Relaxed structures from a DFT study of Co(CH2CHCH2)(CO)3 adsorbed on Al/Co-terminated CoAl(110) precovered with 6.3 CH3 per nm²

They can include metastable forms and reference structures, such as a clean host or a free molecule. Learned potentials proposed many of the starting structures, and made any amorphous part.

A slab (Al56C16Co57H35O3), relaxed in rev-vdW-DF2 with the first 56 atoms held:
167
Lattice="13.9062 0 0 -4.6354 11.472 0 0 0 27.5" pbc="T T F"
Al 0 0 6
Al 6.953 0 6
Co 4.635 0.819 6
Co 11.589 0.819 6
Al 2.318 1.639 6
Al 9.271 1.639 6
Co 0 2.458 6
Co 6.953 2.458 6
Al 4.635 3.278 6
Al 11.589 3.278 6
Co 2.318 4.097 6
Co 9.271 4.097 6
Al 0 4.917 6
Al 6.953 4.917 6
Co -2.318 5.736 6
Co 4.635 5.736 6
Al 2.318 6.555 6
Al 9.271 6.555 6
Co 0 7.375 6
Co 6.953 7.375 6
Al -2.318 8.194 6
Al 4.635 8.194 6
Co 2.318 9.014 6
Co 9.271 9.014 6
Al 0 9.833 6
Al 6.953 9.833 6
Co -2.318 10.653 6
Co 4.635 10.653 6
Al 3.477 0 8.007
Al 10.43 0 8.007
Co 1.159 0.819 8.007
Co 8.112 0.819 8.007
Al 5.794 1.639 8.007
Al 12.747 1.639 8.007
Co 3.477 2.458 8.007
Co 10.43 2.458 8.007
Al 1.159 3.278 8.007
Al 8.112 3.278 8.007
Co -1.159 4.097 8.007
Co 5.794 4.097 8.007
Al 3.477 4.917 8.007
Al 10.43 4.917 8.007
Co 1.159 5.736 8.007
Co 8.112 5.736 8.007
Al -1.159 6.555 8.007
Al 5.794 6.555 8.007
Co 3.477 7.375 8.007
Co 10.43 7.375 8.007
Al 1.159 8.194 8.007
Al 8.112 8.194 8.007
Co -1.159 9.014 8.007
Co 5.794 9.014 8.007
Al -3.477 9.833 8.007
Al 3.477 9.833 8.007
Co 1.159 10.653 8.007
Co 8.112 10.653 8.007
Co 4.641 0.836 10.014
Co 11.597 0.832 10.003
Co -0.006 2.45 9.988
Co 6.952 2.448 9.993
Al 4.652 3.292 10.035
Al 11.605 3.287 10.044
Co 2.33 4.102 9.989
Co 9.292 4.09 9.991
Al 0.001 4.917 9.98
Al 6.956 4.913 9.984
Co -2.318 5.742 9.988
Co 4.625 5.75 10.003
Al 2.318 6.542 10.037
Al 9.269 6.535 10.025
Co -0.002 7.383 9.991
Co 6.95 7.376 9.988
Al -2.32 8.202 10.047
Al 4.636 8.201 10.041
Co 2.317 8.996 9.986
Co 9.278 8.985 10
Al -0.007 9.839 10
Al 6.952 9.835 9.996
Co -2.33 10.661 10.017
Co 4.624 10.66 10.001
Al 2.305 11.456 10.038
Al 9.261 11.455 10.046
Al 2.325 1.635 10.054
Al 9.277 1.633 10.055
Al 10.391 0.077 12.023
Co 8.049 0.721 12.048
Co 3.602 2.518 12.045
Al 1.218 3.195 11.966
Al 8.187 3.195 11.986
Co -1.05 4.137 11.962
Co 5.925 4.098 11.964
Co 1.106 5.635 11.965
Co 8.038 5.65 11.965
Al -1.183 6.607 11.995
Al 5.773 6.594 12.015
Co 10.372 7.312 12.03
Al 1.205 8.118 12.01
Al 8.123 8.136 12.017
Co -1.101 9.095 12.009
Co 5.863 9.093 11.992
Al 3.483 9.774 12.037
Co 1.078 10.569 11.988
Co 8.017 10.601 11.992
Al 3.439 0.09 12.055
Co 1.092 0.75 12.055
Al 5.851 1.616 12.109
Al 12.778 1.64 12.096
Co 10.513 2.508 12.099
Al 3.469 4.9 12.094
Al 10.45 4.931 12.069
Co 3.493 7.342 12.058
Al -3.479 9.776 12.064
C -0.313 5.389 13.585
C 6.658 5.36 13.607
C 0.35 9.327 13.602
C 7.246 9.349 13.624
C 0.41 1.298 13.941
C 3.521 3.372 13.942
H 6.196 4.364 13.877
H 0.774 5.431 13.889
H -0.752 9.261 13.879
H 7.692 10.337 13.934
C 7.348 1.173 13.951
H -0.687 4.399 13.956
C 10.401 6.532 13.956
H 6.196 9.356 14.013
H 0.698 10.302 14.019
C 10.553 2.597 14.142
H 7.676 5.331 14.055
C 3.385 7.629 14.088
H 3.464 4.451 14.229
H 6.09 6.11 14.199
H -0.823 6.152 14.207
H 0.851 8.546 14.211
H 7.788 8.583 14.217
H 13.263 1.288 14.299
H 6.306 1.4 14.273
H 10.631 5.485 14.264
H 7.958 1.977 14.393
H 0.83 2.229 14.362
H 2.642 2.924 14.433
H 9.439 6.757 14.441
H 7.582 0.236 14.48
H 0.883 0.456 14.469
H 4.417 3.007 14.465
H 9.77 3.262 14.547
H 2.616 6.976 14.533
H -2.731 7.137 14.454
H 4.35 7.351 14.543
H 3.178 8.654 14.451
H 10.356 1.596 14.557
H 11.509 2.95 14.56
H -3.214 9.64 14.986
O 4.191 0.523 15.663
H 9.128 9.847 15.947
C -3.716 9.598 15.959
H -1.218 8.642 16.095
C -1.252 11.418 16.253
C -1.789 8.643 17.025
C -3.2 8.771 16.982
Co -2.458 10.612 17.307
C 0.91 0.341 17.538
O 0.077 1.13 17.66
H 10.074 8.397 17.789
H -1.316 8.126 17.861
C -1.844 10.64 18.963
O -1.427 10.662 20.038

A slab (Al56C16Co57H35O3), relaxed in rev-vdW-DF2 with the first 56 atoms held:
167
Lattice="13.9062 0 0 -4.6354 11.472 0 0 0 27.5" pbc="T T F"
Al 0 0 6
Al 6.953 0 6
Co 4.635 0.819 6
Co 11.589 0.819 6
Al 2.318 1.639 6
Al 9.271 1.639 6
Co 0 2.458 6
Co 6.953 2.458 6
Al 4.635 3.278 6
Al 11.589 3.278 6
Co 2.318 4.097 6
Co 9.271 4.097 6
Al 0 4.917 6
Al 6.953 4.917 6
Co -2.318 5.736 6
Co 4.635 5.736 6
Al 2.318 6.555 6
Al 9.271 6.555 6
Co 0 7.375 6
Co 6.953 7.375 6
Al -2.318 8.194 6
Al 4.635 8.194 6
Co 2.318 9.014 6
Co 9.271 9.014 6
Al 0 9.833 6
Al 6.953 9.833 6
Co -2.318 10.653 6
Co 4.635 10.653 6
Al 3.477 0 8.007
Al 10.43 0 8.007
Co 1.159 0.819 8.007
Co 8.112 0.819 8.007
Al 5.794 1.639 8.007
Al 12.747 1.639 8.007
Co 3.477 2.458 8.007
Co 10.43 2.458 8.007
Al 1.159 3.278 8.007
Al 8.112 3.278 8.007
Co -1.159 4.097 8.007
Co 5.794 4.097 8.007
Al 3.477 4.917 8.007
Al 10.43 4.917 8.007
Co 1.159 5.736 8.007
Co 8.112 5.736 8.007
Al -1.159 6.555 8.007
Al 5.794 6.555 8.007
Co 3.477 7.375 8.007
Co 10.43 7.375 8.007
Al 1.159 8.194 8.007
Al 8.112 8.194 8.007
Co -1.159 9.014 8.007
Co 5.794 9.014 8.007
Al -3.477 9.833 8.007
Al 3.477 9.833 8.007
Co 1.159 10.653 8.007
Co 8.112 10.653 8.007
Al 0.009 -0.001 9.989
Co 4.627 0.83 9.998
Co 11.582 0.835 9.997
Al 2.322 1.626 10.045
Al 9.272 1.623 10.038
Co -0.002 2.458 9.994
Co 6.968 2.459 9.989
Al 4.639 3.291 10.035
Al 11.586 3.283 10.038
Co 2.317 4.085 9.989
Co 9.268 4.079 9.989
Al -0.007 4.917 9.989
Al 6.949 4.926 9.997
Co 4.621 5.747 10.01
Co 11.574 5.741 9.996
Al 2.303 6.54 10.032
Al 9.253 6.541 10.034
Co 0.005 7.386 9.995
Co 6.953 7.396 10.014
Co 2.32 9.002 9.996
Co 9.269 9.005 9.993
Al 0.013 9.842 10.048
Al 6.97 9.849 10.036
Co -2.298 10.645 9.993
Co 4.644 10.643 9.998
Al 2.319 11.467 9.989
Al -2.316 8.187 10.053
Al 4.639 8.192 10.058
Co 1.114 0.725 11.989
Co 8.027 0.774 11.977
Al 5.778 1.704 11.999
Al 12.725 1.673 12.019
Al 1.192 3.207 12.004
Al 8.151 3.208 12.04
Co -1.105 4.167 11.986
Co 5.858 4.192 11.984
Al 10.433 4.857 12.035
Co 1.06 5.663 11.97
Co 8.024 5.661 11.99
Al -1.21 6.62 12.013
Co 3.375 7.288 12.05
Co 10.343 7.264 12.048
Al -3.401 9.748 11.988
Al 3.518 9.761 11.995
Co 1.233 10.722 11.98
Co 8.248 10.666 11.965
Al 3.485 0.017 12.082
Co 10.439 2.429 12.06
Co 3.519 2.484 12.053
Al 3.47 4.872 12.065
Al 5.74 6.652 12.051
Al 1.172 8.182 12.076
Al 8.157 8.184 12.102
Co -1.08 9.036 12.095
Co 5.906 9.087 12.054
Al 5.799 11.468 12.061
C 13.6 0.479 13.604
C 0.309 4.429 13.586
C 7.279 4.453 13.619
C 2.664 10.979 13.571
H 7.746 0.516 13.847
H -0.787 4.35 13.873
H 6.192 4.367 13.913
H 8.564 10.95 13.921
H 0.758 0.501 13.963
C 3.415 3.164 13.999
H 0.643 5.409 14.004
H 7.619 5.428 14.041
C 2.668 7.586 13.969
C 9.619 7.577 13.967
C 5.856 9.874 13.967
H 1.625 11.01 13.981
C 10.361 2.671 14.097
C -1.025 9.041 14.136
H 13.062 1.228 14.222
H 0.811 3.659 14.205
H 7.796 3.672 14.215
H 3.205 10.25 14.204
H 3.206 4.214 14.303
H 8.676 8.082 14.284
H 1.79 8.193 14.286
H 5.621 10.925 14.26
H 2.517 6.608 14.449
H 10.421 8.176 14.426
H 9.604 2.004 14.541
H 11.334 2.407 14.544
H 2.636 2.559 14.491
H 4.377 2.914 14.467
H 10.14 3.69 14.469
H 9.586 6.6 14.47
H -1.254 8.042 14.543
H 3.529 8.069 14.461
H 5.089 9.268 14.479
H -1.785 9.737 14.531
H 6.819 9.664 14.452
H -0.063 9.368 14.56
O 4.531 0.493 15.748
H -3.506 10.047 15.748
C 3.545 0.375 16.337
H 8.915 10.803 16.548
O 0.423 2.486 16.578
C -3.963 10.453 16.652
C 1.108 1.628 16.938
H -1.583 9.325 17.148
Co 2.135 0.297 17.442
C -3.475 10.07 17.918
C -2.085 9.792 17.998
H -4.092 10.15 18.814
C 2.613 0.959 19.013
H -1.625 9.616 18.971
O 2.942 1.399 20.027
